Relaxed structures from a DFT study of Cr on Mo's site in free-standing monolayer MoSi2N4

They can include metastable forms and reference structures, such as a clean host or a free molecule. Learned potentials proposed many of the starting structures, and made any amorphous part.

A slab (CrMo35N144Si72, charge +2, net moment 2 μB), relaxed in r2SCAN+rVV10:
252
Lattice="17.3378 0 0 -8.6689 15.015 0 0 0 23" pbc="T T F"
N 1.442 0.833 8.041
N 4.333 0.835 8.036
N 7.223 0.834 8.037
N 10.114 0.834 8.035
N 13.004 0.835 8.035
N 15.895 0.833 8.043
N 2.889 3.335 8.038
N 5.779 3.336 8.035
N 8.668 3.337 8.035
N 11.558 3.336 8.036
N 14.448 3.335 8.036
N -1.445 5.834 8.04
N 1.444 5.834 8.038
N 4.334 5.838 8.035
N 7.224 5.839 8.037
N 10.113 5.839 8.035
N 13.003 5.838 8.035
N -2.891 8.341 8.036
N -0.001 8.34 8.036
N 2.89 8.341 8.038
N 5.779 8.342 8.035
N 8.668 8.341 8.034
N 11.557 8.342 8.037
N -4.339 10.847 8.037
N -1.447 10.845 8.038
N 1.446 10.845 8.036
N 4.338 10.847 8.037
N 7.225 10.845 8.038
N 10.112 10.845 8.036
N -2.894 13.348 8.038
N 0 13.347 8.036
N 2.893 13.348 8.04
N 8.668 13.349 8.041
N 0 3.325 8.055
N -5.79 13.353 8.058
N 5.789 13.352 8.055
Si 0 1.657 8.54
Si 2.887 1.666 8.515
Si 5.778 1.669 8.515
Si 8.669 1.668 8.515
Si 11.559 1.668 8.515
Si 14.45 1.667 8.514
Si -1.445 4.166 8.52
Si 1.444 4.166 8.52
Si 4.334 4.17 8.515
Si 7.224 4.17 8.515
Si 10.113 4.171 8.515
Si 13.003 4.17 8.515
Si -2.89 6.672 8.516
Si 0 6.671 8.517
Si 2.889 6.671 8.516
Si 5.778 6.673 8.515
Si 8.669 6.673 8.515
Si 11.558 6.673 8.515
Si -4.336 9.177 8.516
Si -1.446 9.175 8.516
Si 1.444 9.176 8.516
Si 4.335 9.177 8.516
Si 7.224 9.176 8.515
Si 10.112 9.176 8.515
Si -5.784 11.68 8.52
Si -2.893 11.679 8.517
Si 0 11.679 8.516
Si 2.891 11.679 8.517
Si 5.783 11.68 8.52
Si 8.669 11.682 8.515
Si -7.235 14.187 8.541
Si -4.339 14.183 8.52
Si -1.447 14.181 8.516
Si 1.445 14.181 8.516
Si 4.338 14.183 8.52
Si 7.233 14.186 8.54
N 0.002 1.622 10.287
N 2.881 1.659 10.258
N 5.772 1.669 10.258
N 8.671 1.671 10.258
N 11.562 1.664 10.258
N 14.453 1.664 10.258
N -1.442 4.157 10.262
N 1.438 4.162 10.262
N 4.335 4.171 10.258
N 7.224 4.167 10.258
N 10.111 4.171 10.258
N 13.007 4.171 10.258
N -2.893 6.671 10.259
N 0.002 6.673 10.259
N 2.889 6.667 10.259
N 5.775 6.674 10.258
N 8.671 6.676 10.258
N 11.559 6.67 10.258
N -4.334 9.18 10.259
N -1.445 9.172 10.259
N 1.441 9.176 10.259
N 4.339 9.18 10.259
N 7.226 9.175 10.258
N 10.108 9.179 10.258
N -5.786 11.682 10.262
N -2.896 11.681 10.259
N 0.002 11.681 10.259
N 2.893 11.676 10.259
N 5.782 11.687 10.262
N 8.671 11.691 10.258
N -7.272 14.207 10.289
N -4.342 14.186 10.262
N -1.447 14.178 10.259
N 1.443 14.183 10.259
N 4.347 14.186 10.262
N 7.267 14.202 10.288
Mo 5.776 0.002 11.5
Mo 8.667 0.001 11.5
Mo 11.563 -0.001 11.5
Mo 14.472 -0.001 11.5
Cr 17.334 0.002 11.5
Mo -1.433 2.481 11.5
Mo 1.433 2.485 11.5
Mo 4.327 2.501 11.5
Mo 7.222 2.5 11.5
Mo 10.116 2.503 11.5
Mo 13.006 2.501 11.5
Mo -2.887 5 11.5
Mo -0.002 5 11.5
Mo 2.888 4.997 11.5
Mo 5.779 5.005 11.5
Mo 8.667 5.006 11.5
Mo 11.559 5.002 11.5
Mo -4.337 7.509 11.5
Mo -1.445 7.503 11.5
Mo 1.446 7.506 11.5
Mo 4.333 7.509 11.5
Mo 7.223 7.507 11.5
Mo 10.115 7.509 11.5
Mo -2.89 10.012 11.5
Mo -0.002 10.011 11.5
Mo 2.89 10.009 11.5
Mo 5.785 10.014 11.5
Mo 8.667 10.017 11.5
Mo 11.553 10.011 11.5
Mo -7.231 12.532 11.5
Mo -4.341 12.517 11.5
Mo -1.447 12.511 11.5
Mo 1.448 12.514 11.5
Mo 4.337 12.517 11.5
Mo 7.232 12.53 11.5
Mo -5.801 15.011 11.5
N 0.002 1.622 12.713
N 2.881 1.659 12.742
N 5.772 1.669 12.742
N 8.671 1.671 12.742
N 11.562 1.664 12.742
N 14.453 1.664 12.742
N -1.442 4.157 12.738
N 1.438 4.162 12.738
N 4.335 4.171 12.742
N 7.224 4.167 12.742
N 10.111 4.171 12.742
N 13.007 4.171 12.742
N -2.893 6.671 12.741
N 0.002 6.673 12.741
N 2.889 6.667 12.741
N 5.775 6.674 12.742
N 8.671 6.676 12.742
N 11.559 6.67 12.742
N -4.334 9.18 12.741
N -1.445 9.172 12.741
N 1.441 9.176 12.741
N 4.339 9.18 12.741
N 7.226 9.175 12.742
N 10.108 9.179 12.742
N -5.786 11.682 12.738
N -2.896 11.681 12.741
N 0.002 11.681 12.741
N 2.893 11.676 12.741
N 5.782 11.687 12.738
N 8.671 11.691 12.742
N -7.272 14.207 12.711
N -4.342 14.186 12.738
N -1.447 14.178 12.741
N 1.443 14.183 12.741
N 4.347 14.186 12.738
N 7.267 14.202 12.712
Si 0 1.657 14.46
Si 2.887 1.666 14.485
Si 5.778 1.669 14.485
Si 8.669 1.668 14.485
Si 11.559 1.668 14.485
Si 14.45 1.667 14.486
Si -1.445 4.166 14.48
Si 1.444 4.166 14.48
Si 4.334 4.17 14.485
Si 7.224 4.17 14.485
Si 10.113 4.171 14.485
Si 13.003 4.17 14.485
Si -2.89 6.672 14.484
Si 0 6.671 14.483
Si 2.889 6.671 14.484
Si 5.778 6.673 14.485
Si 8.669 6.673 14.485
Si 11.558 6.673 14.485
Si -4.336 9.177 14.484
Si -1.446 9.175 14.484
Si 1.444 9.176 14.484
Si 4.335 9.177 14.484
Si 7.224 9.176 14.485
Si 10.112 9.176 14.485
Si -5.784 11.68 14.48
Si -2.893 11.679 14.483
Si 0 11.679 14.484
Si 2.891 11.679 14.483
Si 5.783 11.68 14.48
Si 8.669 11.682 14.485
Si -7.235 14.186 14.459
Si -4.339 14.183 14.48
Si -1.447 14.181 14.484
Si 1.445 14.181 14.484
Si 4.338 14.183 14.48
Si 7.233 14.186 14.46
N 0 3.325 14.946
N -5.79 13.353 14.943
N 5.789 13.352 14.945
N 1.442 0.833 14.959
N 4.333 0.835 14.965
N 7.223 0.834 14.963
N 10.114 0.834 14.965
N 13.004 0.835 14.965
N 15.894 0.833 14.957
N 2.889 3.335 14.962
N 5.779 3.337 14.965
N 8.668 3.337 14.965
N 11.558 3.337 14.964
N 14.448 3.335 14.964
N -1.445 5.834 14.96
N 1.444 5.834 14.962
N 4.334 5.838 14.965
N 7.224 5.839 14.963
N 10.113 5.839 14.965
N 13.003 5.838 14.965
N -2.891 8.341 14.964
N -0.001 8.34 14.964
N 2.89 8.341 14.962
N 5.779 8.342 14.965
N 8.668 8.341 14.966
N 11.557 8.342 14.963
N -4.339 10.847 14.963
N -1.447 10.845 14.962
N 1.446 10.845 14.964
N 4.338 10.847 14.963
N 7.225 10.845 14.962
N 10.112 10.845 14.964
N -2.894 13.348 14.962
N -0.001 13.347 14.964
N 2.893 13.348 14.96
N 8.668 13.349 14.959

A slab (CrMo35N144Si72, charge +1, net moment 1 μB), relaxed in r2SCAN+rVV10:
252
Lattice="17.3378 0 0 -8.6689 15.015 0 0 0 23" pbc="T T F"
N 1.442 0.833 8.038
N 4.333 0.835 8.033
N 7.223 0.835 8.032
N 10.114 0.835 8.032
N 13.004 0.835 8.033
N 15.895 0.833 8.038
N 2.889 3.335 8.033
N 5.779 3.337 8.032
N 8.669 3.337 8.032
N 11.558 3.337 8.032
N 14.448 3.335 8.033
N -1.445 5.834 8.035
N 1.444 5.834 8.035
N 4.334 5.838 8.032
N 7.224 5.839 8.032
N 10.113 5.839 8.032
N 13.003 5.838 8.033
N -2.891 8.341 8.033
N 0 8.34 8.033
N 2.89 8.341 8.033
N 5.78 8.342 8.032
N 8.669 8.342 8.032
N 11.558 8.342 8.032
N -4.339 10.847 8.035
N -1.446 10.845 8.033
N 1.446 10.845 8.033
N 4.338 10.847 8.035
N 7.225 10.845 8.033
N 10.112 10.845 8.033
N -2.894 13.349 8.035
N 0 13.347 8.033
N 2.894 13.349 8.035
N 8.669 13.349 8.038
N 0 3.325 8.052
N -5.79 13.353 8.052
N 5.789 13.353 8.052
Si 0 1.657 8.545
Si 2.886 1.667 8.519
Si 5.778 1.668 8.52
Si 8.669 1.668 8.52
Si 11.559 1.668 8.52
Si 14.451 1.667 8.519
Si -1.445 4.166 8.525
Si 1.445 4.166 8.525
Si 4.334 4.17 8.52
Si 7.224 4.171 8.52
Si 10.113 4.171 8.52
Si 13.003 4.17 8.52
Si -2.89 6.672 8.521
Si 0 6.671 8.521
Si 2.889 6.672 8.521
Si 5.779 6.673 8.52
Si 8.669 6.673 8.52
Si 11.558 6.673 8.52
Si -4.336 9.177 8.521
Si -1.446 9.176 8.521
Si 1.445 9.176 8.521
Si 4.335 9.177 8.521
Si 7.224 9.177 8.52
Si 10.113 9.177 8.519
Si -5.784 11.681 8.525
Si -2.892 11.679 8.521
Si 0 11.679 8.521
Si 2.891 11.68 8.521
Si 5.783 11.681 8.525
Si 8.669 11.682 8.519
Si -7.234 14.186 8.545
Si -4.339 14.183 8.525
Si -1.447 14.181 8.521
Si 1.446 14.181 8.521
Si 4.338 14.183 8.525
Si 7.234 14.186 8.545
N 0 1.618 10.289
N 2.88 1.663 10.258
N 5.776 1.668 10.258
N 8.669 1.668 10.259
N 11.561 1.668 10.258
N 14.457 1.663 10.258
N -1.442 4.161 10.263
N 1.442 4.161 10.263
N 4.332 4.168 10.258
N 7.223 4.17 10.259
N 10.114 4.17 10.259
N 13.005 4.168 10.259
N -2.889 6.671 10.259
N 0 6.67 10.259
N 2.889 6.671 10.259
N 5.779 6.673 10.259
N 8.669 6.674 10.259
N 11.558 6.673 10.259
N -4.337 9.178 10.259
N -1.446 9.175 10.259
N 1.445 9.175 10.259
N 4.336 9.178 10.259
N 7.225 9.179 10.258
N 10.112 9.179 10.258
N -5.787 11.686 10.262
N -2.893 11.68 10.259
N 0 11.679 10.259
N 2.892 11.68 10.259
N 5.786 11.686 10.263
N 8.669 11.689 10.258
N -7.268 14.206 10.288
N -4.345 14.183 10.262
N -1.448 14.182 10.259
N 1.447 14.182 10.259
N 4.344 14.183 10.263
N 7.268 14.206 10.289
Cr 0 0 11.5
Mo 2.867 -0.001 11.5
Mo 5.774 0.001 11.5
Mo 8.669 0 11.5
Mo 11.564 0.001 11.5
Mo 14.47 -0.001 11.5
Mo -1.433 2.484 11.5
Mo 1.432 2.484 11.5
Mo 4.329 2.499 11.5
Mo 7.222 2.502 11.5
Mo 10.115 2.502 11.5
Mo 13.008 2.499 11.5
Mo 0 4.999 11.5
Mo 2.888 5 11.5
Mo 5.778 5.004 11.5
Mo 8.669 5.005 11.5
Mo 11.559 5.004 11.5
Mo 14.449 5 11.5
Mo -4.335 7.507 11.5
Mo -1.445 7.506 11.5
Mo 1.444 7.506 11.5
Mo 4.334 7.507 11.5
Mo 7.224 7.509 11.5
Mo 10.113 7.509 11.5
Mo -2.891 10.011 11.5
Mo 0 10.01 11.5
Mo 2.891 10.011 11.5
Mo 5.783 10.014 11.5
Mo 8.669 10.016 11.5
Mo 11.554 10.014 11.5
Mo -7.235 12.533 11.5
Mo -4.34 12.515 11.5
Mo -1.447 12.513 11.5
Mo 1.446 12.513 11.5
Mo 4.339 12.515 11.5
Mo 7.234 12.533 11.5
N 0 1.618 12.711
N 2.88 1.663 12.742
N 5.776 1.668 12.742
N 8.669 1.668 12.741
N 11.561 1.668 12.742
N 14.457 1.663 12.742
N -1.442 4.161 12.738
N 1.442 4.161 12.737
N 4.332 4.168 12.742
N 7.223 4.17 12.741
N 10.114 4.17 12.741
N 13.005 4.168 12.742
N -2.889 6.671 12.741
N 0 6.67 12.741
N 2.889 6.671 12.741
N 5.779 6.673 12.741
N 8.669 6.674 12.741
N 11.558 6.673 12.741
N -4.337 9.178 12.741
N -1.446 9.175 12.741
N 1.445 9.175 12.741
N 4.336 9.178 12.741
N 7.225 9.179 12.741
N 10.112 9.179 12.741
N -5.787 11.686 12.737
N -2.893 11.68 12.741
N 0 11.679 12.741
N 2.892 11.68 12.741
N 5.786 11.686 12.737
N 8.669 11.689 12.741
N -7.268 14.206 12.711
N -4.345 14.183 12.737
N -1.448 14.182 12.741
N 1.447 14.182 12.741
N 4.344 14.183 12.737
N 7.268 14.206 12.711
Si 0 1.657 14.455
Si 2.886 1.667 14.481
Si 5.778 1.668 14.48
Si 8.669 1.668 14.48
Si 11.559 1.668 14.48
Si 14.451 1.667 14.481
Si -1.445 4.166 14.475
Si 1.445 4.166 14.475
Si 4.334 4.17 14.48
Si 7.224 4.171 14.48
Si 10.113 4.171 14.48
Si 13.003 4.17 14.48
Si -2.89 6.672 14.479
Si 0 6.671 14.479
Si 2.889 6.672 14.479
Si 5.779 6.673 14.48
Si 8.669 6.673 14.48
Si 11.558 6.673 14.48
Si -4.336 9.177 14.479
Si -1.446 9.176 14.479
Si 1.445 9.176 14.479
Si 4.335 9.177 14.479
Si 7.224 9.177 14.48
Si 10.113 9.177 14.48
Si -5.784 11.681 14.475
Si -2.892 11.68 14.479
Si 0 11.679 14.479
Si 2.891 11.68 14.479
Si 5.783 11.681 14.475
Si 8.669 11.682 14.481
Si -7.234 14.186 14.455
Si -4.339 14.183 14.475
Si -1.447 14.181 14.479
Si 1.446 14.181 14.479
Si 4.338 14.183 14.475
Si 7.233 14.187 14.455
N 0 3.325 14.948
N -5.79 13.353 14.948
N 5.789 13.353 14.948
N 1.442 0.833 14.962
N 4.333 0.835 14.967
N 7.223 0.835 14.968
N 10.114 0.835 14.968
N 13.004 0.835 14.967
N 15.895 0.833 14.962
N 2.889 3.335 14.967
N 5.779 3.337 14.968
N 8.669 3.337 14.968
N 11.558 3.337 14.968
N 14.448 3.335 14.967
N -1.445 5.834 14.965
N 1.444 5.834 14.965
N 4.334 5.838 14.968
N 7.224 5.839 14.968
N 10.113 5.839 14.968
N 13.003 5.838 14.968
N -2.891 8.341 14.967
N 0 8.34 14.967
N 2.89 8.341 14.967
N 5.78 8.342 14.968
N 8.669 8.342 14.968
N 11.558 8.342 14.967
N -4.339 10.847 14.965
N -1.446 10.845 14.967
N 1.446 10.845 14.967
N 4.338 10.847 14.965
N 7.225 10.845 14.967
N 10.112 10.845 14.967
N -2.894 13.349 14.965
N 0 13.347 14.967
N 2.893 13.349 14.965
N 8.669 13.349 14.962

A slab (CrMo35N144Si72), relaxed in r2SCAN+rVV10:
252
Lattice="17.3378 0 0 -8.6689 15.015 0 0 0 23" pbc="T T F"
N 1.442 0.833 8.033
N 4.333 0.835 8.026
N 7.223 0.834 8.027
N 10.114 0.835 8.027
N 13.004 0.835 8.028
N 15.895 0.833 8.032
N 0 3.325 8.047
N 2.889 3.336 8.027
N 5.779 3.337 8.026
N 8.669 3.337 8.027
N 11.558 3.337 8.027
N 14.448 3.335 8.028
N -1.445 5.834 8.03
N 1.444 5.834 8.029
N 4.334 5.838 8.027
N 7.224 5.839 8.027
N 10.113 5.839 8.027
N 13.003 5.838 8.027
N -2.89 8.341 8.028
N 0 8.34 8.028
N 2.89 8.341 8.028
N 5.78 8.342 8.026
N 8.669 8.341 8.026
N 11.558 8.342 8.026
N -4.338 10.847 8.028
N -1.446 10.845 8.028
N 1.446 10.845 8.028
N 4.338 10.847 8.029
N 7.225 10.845 8.027
N 10.113 10.845 8.026
N -2.894 13.348 8.028
N 0 13.347 8.028
N 2.893 13.348 8.029
N 8.668 13.349 8.031
N -5.789 13.352 8.045
N 5.789 13.352 8.045
Si -0.001 1.657 8.547
Si 2.886 1.667 8.521
Si 5.778 1.668 8.521
Si 8.669 1.668 8.522
Si 11.559 1.668 8.522
Si 14.451 1.667 8.522
Si -1.445 4.166 8.528
Si 1.445 4.166 8.527
Si 4.334 4.17 8.521
Si 7.224 4.171 8.522
Si 10.114 4.171 8.522
Si 13.003 4.17 8.522
Si -2.89 6.671 8.523
Si 0 6.671 8.523
Si 2.889 6.672 8.522
Si 5.779 6.673 8.522
Si 8.669 6.673 8.521
Si 11.558 6.673 8.522
Si -4.336 9.177 8.522
Si -1.445 9.175 8.523
Si 1.445 9.175 8.523
Si 4.335 9.176 8.522
Si 7.224 9.176 8.521
Si 10.113 9.176 8.521
Si -5.784 11.68 8.525
Si -2.892 11.679 8.523
Si 0 11.679 8.523
Si 2.892 11.679 8.523
Si 5.783 11.681 8.526
Si 8.669 11.681 8.52
Si -7.234 14.186 8.546
Si -4.339 14.183 8.525
Si -1.447 14.181 8.522
Si 1.446 14.181 8.523
Si 4.338 14.183 8.527
Si 7.233 14.186 8.547
N 0 1.618 10.286
N 2.881 1.663 10.256
N 5.776 1.668 10.255
N 8.669 1.668 10.256
N 11.561 1.668 10.256
N 14.456 1.664 10.257
N -1.443 4.16 10.261
N 1.441 4.16 10.26
N 4.333 4.169 10.256
N 7.223 4.17 10.256
N 10.114 4.17 10.257
N 13.005 4.168 10.256
N -2.89 6.67 10.257
N 0 6.67 10.257
N 2.889 6.67 10.257
N 5.779 6.673 10.256
N 8.669 6.674 10.256
N 11.558 6.673 10.256
N -4.337 9.177 10.256
N -1.446 9.175 10.257
N 1.445 9.175 10.257
N 4.336 9.178 10.256
N 7.225 9.178 10.255
N 10.112 9.178 10.255
N -5.787 11.686 10.259
N -2.893 11.68 10.256
N 0 11.679 10.257
N 2.892 11.68 10.257
N 5.786 11.686 10.259
N 8.669 11.688 10.255
N -7.269 14.206 10.285
N -4.345 14.183 10.259
N -1.448 14.182 10.256
N 1.447 14.182 10.257
N 4.344 14.183 10.26
N 7.268 14.207 10.286
Cr 0 0 11.499
Mo 2.866 -0.001 11.499
Mo 5.773 0.002 11.499
Mo 8.668 0 11.5
Mo 11.564 0.002 11.5
Mo 14.471 -0.001 11.5
Mo -1.433 2.483 11.501
Mo 1.432 2.483 11.5
Mo 4.329 2.499 11.5
Mo 7.222 2.502 11.5
Mo 10.115 2.502 11.5
Mo 13.008 2.5 11.501
Mo 0 4.999 11.5
Mo 2.888 4.999 11.5
Mo 5.778 5.004 11.5
Mo 8.668 5.005 11.5
Mo 11.559 5.004 11.5
Mo 14.449 4.999 11.501
Mo -4.335 7.507 11.5
Mo -1.445 7.505 11.5
Mo 1.444 7.505 11.5
Mo 4.334 7.507 11.5
Mo 7.224 7.509 11.5
Mo 10.113 7.509 11.5
Mo -2.892 10.011 11.5
Mo 0 10.01 11.5
Mo 2.891 10.011 11.5
Mo 5.783 10.014 11.499
Mo 8.669 10.016 11.499
Mo 11.554 10.014 11.499
Mo -7.235 12.533 11.498
Mo -4.34 12.515 11.499
Mo -1.447 12.513 11.5
Mo 1.446 12.513 11.5
Mo 4.339 12.516 11.5
Mo 7.235 12.533 11.499
N 0 1.616 12.714
N 2.881 1.662 12.743
N 5.776 1.668 12.744
N 8.668 1.668 12.744
N 11.561 1.668 12.745
N 14.456 1.663 12.745
N -1.442 4.161 12.74
N 1.441 4.161 12.741
N 4.332 4.168 12.744
N 7.223 4.17 12.744
N 10.114 4.17 12.744
N 13.004 4.168 12.745
N -2.89 6.671 12.743
N 0 6.67 12.743
N 2.889 6.67 12.743
N 5.779 6.673 12.743
N 8.669 6.674 12.743
N 11.558 6.673 12.744
N -4.337 9.178 12.743
N -1.446 9.176 12.743
N 1.445 9.176 12.743
N 4.336 9.178 12.743
N 7.225 9.178 12.743
N 10.112 9.178 12.743
N -5.787 11.686 12.739
N -2.893 11.68 12.742
N -0.001 11.679 12.743
N 2.892 11.68 12.743
N 5.787 11.686 12.74
N 8.669 11.688 12.743
N -7.268 14.206 12.713
N -4.345 14.183 12.739
N -1.448 14.182 12.743
N 1.447 14.182 12.743
N 4.344 14.184 12.74
N 7.268 14.206 12.714
Si -0.001 1.657 14.453
Si 2.886 1.666 14.478
Si 5.778 1.668 14.478
Si 8.669 1.668 14.478
Si 11.559 1.668 14.479
Si 14.45 1.667 14.479
Si -1.445 4.166 14.474
Si 1.444 4.166 14.474
Si 4.334 4.17 14.479
Si 7.224 4.17 14.478
Si 10.114 4.171 14.479
Si 13.003 4.17 14.479
Si -2.89 6.672 14.478
Si 0 6.67 14.477
Si 2.889 6.672 14.478
Si 5.779 6.673 14.478
Si 8.669 6.673 14.478
Si 11.558 6.673 14.478
Si -4.336 9.177 14.477
Si -1.446 9.176 14.477
Si 1.445 9.176 14.477
Si 4.335 9.177 14.477
Si 7.224 9.176 14.478
Si 10.113 9.176 14.478
Si -5.784 11.681 14.472
Si -2.892 11.68 14.476
Si 0 11.679 14.477
Si 2.891 11.68 14.477
Si 5.783 11.681 14.473
Si 8.669 11.682 14.477
Si -7.234 14.187 14.451
Si -4.339 14.183 14.472
Si -1.447 14.181 14.477
Si 1.446 14.181 14.478
Si 4.338 14.183 14.473
Si 7.233 14.187 14.452
N 1.442 0.833 14.967
N 4.333 0.835 14.972
N 7.223 0.834 14.973
N 10.114 0.835 14.974
N 13.004 0.835 14.973
N 15.894 0.833 14.967
N 0 3.325 14.954
N 2.889 3.335 14.972
N 5.779 3.336 14.974
N 8.669 3.336 14.973
N 11.558 3.336 14.974
N 14.448 3.335 14.974
N -1.445 5.834 14.971
N 1.444 5.834 14.971
N 4.334 5.838 14.973
N 7.224 5.839 14.973
N 10.113 5.839 14.973
N 13.003 5.838 14.973
N -2.891 8.341 14.972
N 0 8.34 14.972
N 2.89 8.341 14.972
N 5.78 8.342 14.973
N 8.669 8.341 14.973
N 11.558 8.342 14.973
N -4.338 10.847 14.97
N -1.447 10.845 14.971
N 1.446 10.845 14.972
N 4.338 10.847 14.97
N 7.225 10.845 14.971
N 10.112 10.845 14.971
N -2.894 13.348 14.97
N -0.001 13.348 14.972
N 2.893 13.349 14.971
N 8.669 13.35 14.967
N -5.79 13.352 14.953
N 5.789 13.353 14.953
